Relaxed surfaces of BeGa2Se4 (I-4)

Miller indices refer to the conventional cell with roughly a = 5.4 Å, c = 10.6 Å. A slab's termination, or an adsorbate's site, needn't be the most stable one. Unless it was free, the lattice is the bulk crystal's, which may come from another functional.

A (100) slab with CO added as an adsorbate (8 Be, 1 C, 16 Ga, 1 O and 32 Se atoms), relaxed in r2SCAN+rVV10 with the first 30 atoms held:
58
Lattice="10.6922 0 0 0 10.7953 0 0 0 24.9396" pbc="T T F"
Se 4.051 9.54 5.656
Se 9.397 9.54 5.656
Se 1.429 6.587 5.781
Se 6.775 6.587 5.781
Ga 0.016 8.009 6.929
Ga 5.362 8.009 6.929
Be 2.344 5.795 7.49
Be 7.69 5.795 7.49
Ga 3.01 10.363 7.526
Ga 8.357 10.363 7.526
Se 1.308 4.037 8.358
Se 6.654 4.037 8.358
Se 4.177 1.408 8.512
Se 9.523 1.408 8.512
Se 3.913 6.825 8.555
Se 9.259 6.825 8.555
Se 1.22 9.409 8.668
Se 6.566 9.409 8.668
Be 0.032 0.054 9.902
Be 5.378 0.054 9.902
Ga 2.652 2.719 9.881
Ga 7.998 2.719 9.881
Ga 5.308 5.396 9.873
Ga 10.654 5.396 9.873
Se 4.016 9.447 11.064
Se 9.362 9.447 11.064
Se 1.472 6.774 11.188
Se 6.818 6.774 11.188
Se 1.201 1.376 11.252
Se 6.547 1.376 11.252
Se 9.349 4.049 11.377
Se 4.002 4.052 11.376
Be 7.987 5.45 12.538
Be 2.638 5.451 12.534
Ga 2.729 0.021 12.572
Ga 0.018 8.115 12.554
Ga 5.372 8.117 12.557
Ga 8.041 10.788 12.569
Se 1.442 4.009 13.753
Se 6.791 4.004 13.764
Se 4.159 1.437 13.868
Se 9.439 1.41 13.899
Se 3.841 6.809 13.926
Se 9.19 6.802 13.932
Se 1.372 9.438 14.073
Se 6.725 9.417 14.072
Be 0.337 0.392 14.943
Ga 5.01 4.968 14.909
Ga 10.347 4.953 14.911
Be 5.462 0.187 15.172
Ga 2.675 2.612 15.453
Ga 7.975 2.591 15.502
C 4.5 9.93 16.251
Se 1.286 1.185 16.637
Se 6.584 1.201 16.721
Se 3.954 4.145 16.766
Se 9.309 4.113 16.774
O 4.019 9.269 17.023

A (100) slab with CO added as an adsorbate (8 Be, 1 C, 16 Ga, 1 O and 32 Se atoms), relaxed in r2SCAN+rVV10 with the first 30 atoms held:
58
Lattice="10.6922 0 0 0 10.7953 0 0 0 24.9396" pbc="T T F"
Se 4.051 9.54 5.656
Se 9.397 9.54 5.656
Se 1.429 6.587 5.781
Se 6.775 6.587 5.781
Ga 0.016 8.009 6.929
Ga 5.362 8.009 6.929
Be 2.344 5.795 7.49
Be 7.69 5.795 7.49
Ga 3.01 10.363 7.526
Ga 8.357 10.363 7.526
Se 1.308 4.037 8.358
Se 6.654 4.037 8.358
Se 4.177 1.408 8.512
Se 9.523 1.408 8.512
Se 3.913 6.825 8.555
Se 9.259 6.825 8.555
Se 1.22 9.409 8.668
Se 6.566 9.409 8.668
Be 0.032 0.054 9.902
Be 5.378 0.054 9.902
Ga 2.652 2.719 9.881
Ga 7.998 2.719 9.881
Ga 5.308 5.396 9.873
Ga 10.654 5.396 9.873
Se 4.016 9.447 11.064
Se 9.362 9.447 11.064
Se 1.472 6.774 11.188
Se 6.818 6.774 11.188
Se 1.201 1.376 11.252
Se 6.547 1.376 11.252
Se 4.003 4.047 11.377
Se 9.353 4.047 11.376
Be 2.627 5.433 12.543
Be 8.001 5.454 12.543
Ga 2.714 0.002 12.56
Ga 8.06 0.001 12.569
Ga 0.014 8.113 12.554
Ga 5.368 8.121 12.556
Se 1.404 3.985 13.726
Se 6.797 4.025 13.777
Se 4.102 1.438 13.874
Se 9.456 1.441 13.876
Se 3.829 6.809 13.924
Se 9.196 6.805 13.923
Se 1.361 9.439 14.075
Se 6.705 9.441 14.085
Be 0.323 0.404 14.94
Be 5.673 0.412 14.94
Ga 4.996 4.97 14.901
Ga 10.502 5.113 15.054
Ga 2.62 2.628 15.456
Ga 8.022 2.633 15.506
C 1.002 6.467 16.373
Se 1.242 1.197 16.646
Se 6.584 1.219 16.643
Se 3.906 4.169 16.759
Se 9.313 4.152 16.798
O 1.423 7.155 17.151

A (100) slab (8 Be, 16 Ga and 32 Se atoms), relaxed in r2SCAN+rVV10 with the first 30 atoms held:
56
Lattice="10.6922 0 0 0 10.7953 0 0 0 24.9396" pbc="T T F"
Se 4.051 9.54 5.656
Se 9.397 9.54 5.656
Se 1.429 6.587 5.781
Se 6.775 6.587 5.781
Ga 0.016 8.009 6.929
Ga 5.362 8.009 6.929
Be 2.344 5.795 7.49
Be 7.69 5.795 7.49
Ga 3.01 10.363 7.526
Ga 8.357 10.363 7.526
Se 1.308 4.037 8.358
Se 6.654 4.037 8.358
Se 4.177 1.408 8.512
Se 9.523 1.408 8.512
Se 3.913 6.825 8.555
Se 9.259 6.825 8.555
Se 1.22 9.409 8.668
Se 6.566 9.409 8.668
Be 0.032 0.054 9.902
Be 5.378 0.054 9.902
Ga 2.652 2.719 9.881
Ga 7.998 2.719 9.881
Ga 5.308 5.396 9.873
Ga 10.654 5.396 9.873
Se 4.016 9.447 11.064
Se 9.362 9.447 11.064
Se 1.472 6.774 11.188
Se 6.818 6.774 11.188
Se 1.201 1.376 11.252
Se 6.547 1.376 11.252
Se 4.002 4.052 11.376
Se 9.349 4.051 11.377
Be 2.639 5.453 12.537
Be 7.988 5.455 12.538
Ga 0.02 8.117 12.558
Ga 5.365 8.116 12.558
Ga 2.714 10.793 12.567
Ga 8.059 10.794 12.565
Se 1.45 4.013 13.77
Se 6.796 4.017 13.771
Se 4.106 1.428 13.888
Se 9.452 1.429 13.885
Se 3.838 6.808 13.929
Se 9.187 6.809 13.931
Se 1.367 9.434 14.082
Se 6.713 9.435 14.08
Be 0.33 0.396 14.95
Be 5.678 0.395 14.949
Ga 5.005 4.967 14.915
Ga 10.354 4.969 14.915
Ga 2.654 2.612 15.509
Ga 7.999 2.614 15.505
Se 1.235 1.195 16.659
Se 6.585 1.192 16.658
Se 3.963 4.143 16.784
Se 9.31 4.14 16.781
